Relaxed structures: Fm-3m NaCl(100) on Fm-3m ScN(100)

5 cells of NaCl(100) on 8 of ScN(100), with [031] along [001]; the film is strained by +2.6% and +2.6% in the plane and −0.9% along its normal. The learned potential PET-MAD placed the film on the substrate, for up to three pairs of terminations. DFT then relaxed up to 6 Å on each side of the interface, with the rest of the substrate held and the rest of the film rigid, and the same atoms of each slab alone.

The interface (35 Cl, 80 N, 35 Na and 80 Sc atoms), relaxed in r2SCAN+rVV10:
230
Lattice="6.3688 6.3688 0 -6.3688 6.3688 0 0 0 53.76" pbc="T T F"
N -3.184 3.183 7.081
N 0 3.183 7.081
Sc -1.592 4.775 7.108
Sc 1.592 4.775 7.108
N -3.184 6.367 7.081
N 0 6.367 7.081
N 3.185 6.367 7.081
Sc -4.777 7.96 7.108
Sc -1.592 7.96 7.108
Sc 1.592 7.96 7.108
Sc 4.777 7.96 7.108
N -3.184 9.552 7.081
N 0 9.552 7.081
Sc -1.592 11.144 7.108
Sc 1.592 11.144 7.108
N 0 12.736 7.081
N 1.591 1.591 9.265
Sc -3.182 3.185 9.281
Sc 0.003 3.185 9.281
N -1.594 4.775 9.265
N 1.591 4.775 9.265
N 4.775 4.775 9.265
Sc -6.366 6.369 9.281
Sc -3.182 6.369 9.281
Sc 0.003 6.369 9.281
Sc 3.187 6.369 9.281
N -1.594 7.96 9.265
N 1.591 7.96 9.265
N 4.775 7.96 9.265
Sc -3.182 9.553 9.281
Sc 0.003 9.553 9.281
N 1.591 11.144 9.265
N 0 0 11.5
Sc -1.592 1.592 11.5
Sc 1.592 1.592 11.5
N -3.184 3.184 11.5
N 0 3.184 11.5
N 3.184 3.184 11.5
Sc -4.777 4.777 11.5
Sc -1.592 4.777 11.5
Sc 1.592 4.777 11.5
Sc 4.777 4.777 11.5
N -3.184 6.369 11.5
N 0 6.369 11.5
N 3.184 6.369 11.5
Sc -1.592 7.961 11.5
Sc 1.592 7.961 11.5
N 0 9.553 11.5
Sc 0 0 13.752
N -1.592 1.592 13.752
N 1.592 1.592 13.752
Sc -3.184 3.184 13.752
Sc 0 3.184 13.752
Sc 3.184 3.184 13.752
N -4.777 4.777 13.752
N -1.592 4.777 13.752
N 1.592 4.777 13.752
N 4.777 4.777 13.752
Sc -3.184 6.369 13.752
Sc 0 6.369 13.752
Sc 3.184 6.369 13.752
N -1.592 7.961 13.752
N 1.592 7.961 13.752
Sc 0 9.553 13.752
N 0 0 16.004
Sc -1.592 1.592 16.004
Sc 1.592 1.592 16.004
N -3.184 3.184 16.004
N 0 3.184 16.004
N 3.184 3.184 16.004
Sc -4.777 4.777 16.004
Sc -1.592 4.777 16.004
Sc 1.592 4.777 16.004
Sc 4.777 4.777 16.004
N -3.184 6.369 16.004
N 0 6.369 16.004
N 3.184 6.369 16.004
Sc -1.592 7.961 16.004
Sc 1.592 7.961 16.004
N 0 9.553 16.004
Sc 0 0 18.256
N -1.592 1.592 18.256
N 1.592 1.592 18.256
Sc -3.184 3.184 18.256
Sc 0 3.184 18.256
Sc 3.184 3.184 18.256
N -4.777 4.777 18.256
N -1.592 4.777 18.256
N 1.592 4.777 18.256
N 4.777 4.777 18.256
Sc -3.184 6.369 18.256
Sc 0 6.369 18.256
Sc 3.184 6.369 18.256
N -1.592 7.961 18.256
N 1.592 7.961 18.256
Sc 0 9.553 18.256
N 0 0 20.507
Sc -1.592 1.592 20.507
Sc 1.592 1.592 20.507
N -3.184 3.184 20.507
N 0 3.184 20.507
N 3.184 3.184 20.507
Sc -4.777 4.777 20.507
Sc -1.592 4.777 20.507
Sc 1.592 4.777 20.507
Sc 4.777 4.777 20.507
N -3.184 6.369 20.507
N 0 6.369 20.507
N 3.184 6.369 20.507
Sc -1.592 7.961 20.507
Sc 1.592 7.961 20.507
N 0 9.553 20.507
Sc 0.003 0.006 22.739
N -1.598 1.599 22.744
N 1.592 1.593 22.737
Sc -3.181 3.191 22.749
Sc -0.007 3.188 22.75
Sc 3.18 3.179 22.74
N -4.771 4.782 22.743
N 1.586 4.772 22.745
N 4.776 4.777 22.724
Sc -3.178 6.366 22.749
Sc -0.004 6.362 22.75
Sc 3.179 6.372 22.74
N -1.587 7.955 22.744
N 1.592 7.961 22.737
Sc 0.005 9.549 22.739
N -1.592 4.777 22.753
Sc 4.776 4.777 24.937
N -0.003 0.012 24.967
Sc -1.602 1.616 24.988
Sc 1.592 1.593 24.986
N -3.184 3.2 25.014
N -0.015 3.186 25.016
Sc -4.753 4.787 24.986
Sc -1.592 4.778 25.045
Sc 1.568 4.768 24.991
N -3.17 6.37 25.015
N 0 6.354 25.016
N 3.172 6.366 24.97
Sc -1.583 7.938 24.989
Sc 1.592 7.96 24.986
N -3.183 9.542 24.97
N 0.011 9.555 24.968
N 1.589 1.592 27.149
Sc 3.189 6.342 27.106
Sc 6.341 6.364 27.102
N 1.594 7.962 27.149
Sc -3.157 9.557 27.107
Sc -0.003 9.581 27.103
N -1.591 11.144 27.073
Sc 0.011 3.148 27.245
N 1.624 4.727 27.195
N -4.809 4.829 27.182
Sc -3.2 6.405 27.241
Sc 0.035 6.384 27.247
N 4.725 7.93 27.187
N -1.542 7.995 27.19
Sc 3.148 9.542 27.239
N -1.595 4.779 27.297
Na -1.616 4.796 30.029
Cl -0.196 2.389 30.14
Cl 0.784 6.223 30.137
Cl -3.029 7.208 30.14
Cl 2.335 9.759 30.143
Na 2.103 3.808 30.214
Na -5.347 5.832 30.238
Na 3.732 7.452 30.229
Na -0.615 8.533 30.223
Cl 4.743 4.817 30.32
Na -0.319 2.288 32.928
Cl 2.2 3.556 32.935
Cl -1.621 4.806 32.905
Cl -5.444 6.062 32.944
Na 0.898 6.11 32.926
Na -2.922 7.329 32.926
Cl 3.493 7.356 32.941
Cl -0.369 8.631 32.938
Na 2.226 9.876 32.927
Na 4.745 4.809 33.005
Cl -0.348 2.261 35.699
Na 2.199 3.535 35.699
Na -1.622 4.809 35.699
Cl 4.747 4.809 35.699
Na -5.443 6.082 35.699
Cl 0.926 6.082 35.699
Cl -2.896 7.356 35.699
Na 3.473 7.356 35.699
Na -0.348 8.63 35.699
Cl 2.199 9.904 35.699
Na -0.348 2.261 38.451
Cl 2.199 3.535 38.451
Cl -1.622 4.809 38.451
Na 4.747 4.809 38.451
Cl -5.443 6.082 38.451
Na 0.926 6.082 38.451
Na -2.896 7.356 38.451
Cl 3.473 7.356 38.451
Cl -0.348 8.63 38.451
Na 2.199 9.904 38.451
Cl -0.348 2.261 41.203
Na 2.199 3.535 41.203
Na -1.622 4.809 41.203
Cl 4.747 4.809 41.203
Na -5.443 6.082 41.203
Cl 0.926 6.082 41.203
Cl -2.896 7.356 41.203
Na 3.473 7.356 41.203
Na -0.348 8.63 41.203
Cl 2.199 9.904 41.203
Cl 2.199 3.535 43.945
Cl -1.622 4.809 43.945
Cl -5.444 6.083 43.945
Cl 3.473 7.356 43.945
Cl -0.349 8.63 43.945
Na -0.337 2.269 43.976
Na 4.758 4.816 43.976
Na 0.937 6.09 43.976
Na -2.884 7.364 43.976
Na 2.211 9.911 43.976
Na 2.201 3.537 46.659
Na -1.62 4.811 46.659
Na -5.441 6.084 46.659
Na 3.475 7.358 46.659
Na -0.346 8.632 46.659
Cl -0.347 2.261 46.76
Cl 4.748 4.809 46.76
Cl 0.927 6.082 46.76
Cl -2.894 7.356 46.76
Cl 2.201 9.903 46.76

The strained slab of Fm-3m NaCl(100) alone (35 Cl and 35 Na atoms), relaxed in r2SCAN+rVV10:
70
Lattice="6.3688 6.3688 0 -6.3688 6.3688 0 0 0 30.24" pbc="T T F"
Cl -0.347 2.259 6.811
Cl 4.75 4.807 6.813
Cl 0.93 6.082 6.812
Cl -2.895 7.359 6.812
Cl 2.199 9.904 6.812
Na 2.197 3.54 6.911
Na -1.62 4.809 6.922
Na -5.437 6.08 6.911
Na 3.478 7.359 6.912
Na -0.349 8.627 6.913
Na -0.346 2.257 9.586
Cl 2.199 3.535 9.623
Cl -1.622 4.808 9.622
Na 4.748 4.808 9.583
Cl -5.442 6.081 9.623
Na 0.93 6.083 9.589
Na -2.895 7.359 9.588
Cl 3.474 7.357 9.623
Cl -0.348 8.628 9.624
Na 2.197 9.902 9.587
Cl -0.348 2.26 12.368
Na 2.199 3.534 12.368
Na -1.622 4.808 12.368
Cl 4.747 4.808 12.368
Na -5.443 6.082 12.368
Cl 0.925 6.082 12.368
Cl -2.896 7.355 12.368
Na 3.473 7.355 12.368
Na -0.348 8.629 12.368
Cl 2.199 9.903 12.368
Na -0.348 2.26 15.12
Cl 2.199 3.534 15.12
Cl -1.622 4.808 15.12
Na 4.747 4.808 15.12
Cl -5.443 6.082 15.12
Na 0.925 6.082 15.12
Na -2.896 7.355 15.12
Cl 3.473 7.355 15.12
Cl -0.348 8.629 15.12
Na 2.199 9.903 15.12
Cl -0.348 2.26 17.872
Na 2.199 3.534 17.872
Na -1.622 4.808 17.872
Cl 4.747 4.808 17.872
Na -5.443 6.082 17.872
Cl 0.925 6.082 17.872
Cl -2.896 7.355 17.872
Na 3.473 7.355 17.872
Na -0.348 8.629 17.872
Cl 2.199 9.903 17.872
Na -0.337 2.268 20.645
Cl 2.199 3.534 20.614
Cl -1.622 4.808 20.614
Na 4.758 4.815 20.645
Cl -5.444 6.082 20.614
Na 0.937 6.089 20.645
Na -2.884 7.363 20.645
Cl 3.473 7.356 20.614
Cl -0.349 8.629 20.614
Na 2.211 9.91 20.645
Na 2.201 3.536 23.328
Na -1.62 4.81 23.328
Na -5.441 6.083 23.328
Na 3.475 7.357 23.328
Na -0.346 8.631 23.328
Cl -0.347 2.26 23.429
Cl 4.748 4.808 23.429
Cl 0.927 6.081 23.429
Cl -2.894 7.355 23.429
Cl 2.2 9.903 23.429
